Relaxed crystal structures

MgSiP2 (I-42d), relaxed in LDA:
{"group": "I-42d", "cell": {"a": 5.679, "c": 10.053}, "sites": [["Mg", "4a", 0, 0, 0], ["Si", "4b", 0, 0, 0.5], ["P", "8d", 0.2914, 0.25, 0.125]]}

MgGeP2 (I-42d), relaxed in LDA:
{"group": "I-42d", "cell": {"a": 5.716, "c": 10.481}, "sites": [["Mg", "4a", 0, 0, 0], ["Ge", "4b", 0, 0, 0.5], ["P", "8d", 0.2792, 0.25, 0.125]]}
